Relaxed structures from a DFT study of these cases:
- bulk tetragonal (P4mm) BaTiO3; stress-free
- bulk cubic perovskite SrVO3; stress-free
- a shorted capacitor of tetragonal (P4mm) BaTiO3 (001) between VO2-ended SrVO3(001) electrodes; 17 cation planes thick, ending in BaO, cubic perovskite SrVO3 strained to fit the film, abrupt single-domain model

They can include metastable forms, forms that only their symmetry keeps from distorting, and reference structures, such as a clean host or a free molecule. Many lattices were held, and may come from another functional. Learned potentials proposed many of the starting structures, and made any amorphous part.

A periodic stack of film and electrode (9 Ba, 36 O, 3 Sr, 8 Ti and 4 V atoms), relaxed in r2SCAN+rVV10 with its third lattice vector free:
60
Lattice="3.9652 0 0 0 3.9652 0 0 0 47.375" pbc="T T T"
Ba 0 0 0.004
O 1.983 0 1.958
O 0 1.983 1.958
Ti 1.983 1.983 2.065
O 1.983 1.983 3.933
Ba 0 0 4.026
O 1.983 0 5.992
O 0 1.983 5.992
Ti 1.983 1.983 6.102
O 1.983 1.983 7.967
Ba 0 0 8.056
O 1.983 0 10.025
O 0 1.983 10.025
Ti 1.983 1.983 10.134
O 1.983 1.983 11.999
Ba 0 0 12.088
O 1.983 0 14.057
O 0 1.983 14.057
Ti 1.983 1.983 14.167
O 1.983 1.983 16.031
Ba 0 0 16.12
O 1.983 0 18.089
O 0 1.983 18.089
Ti 1.983 1.983 18.199
O 1.983 1.983 20.064
Ba 0 0 20.155
O 1.983 0 22.125
O 0 1.983 22.125
Ti 1.983 1.983 22.235
O 1.983 1.983 24.101
Ba 0 0 24.19
O 1.983 0 26.163
O 0 1.983 26.163
Ti 1.983 1.983 26.27
O 1.983 1.983 28.141
Ba 0 0 28.225
O 1.983 0 30.2
O 0 1.983 30.2
Ti 1.983 1.983 30.288
Ba 0 0 32.24
O 1.983 1.983 32.189
O 1.983 0 34.209
O 0 1.983 34.209
V 1.983 1.983 34.211
Sr 0 0 36.072
O 1.983 1.983 36.063
O 1.983 0 37.923
O 0 1.983 37.923
V 1.983 1.983 37.927
Sr 0 0 39.804
O 1.983 1.983 39.787
O 1.983 0 41.659
O 0 1.983 41.659
V 1.983 1.983 41.676
O 1.983 1.983 43.524
Sr 0 0 43.551
O 1.983 0 45.351
O 0 1.983 45.351
V 1.983 1.983 45.413
O 1.983 1.983 47.271
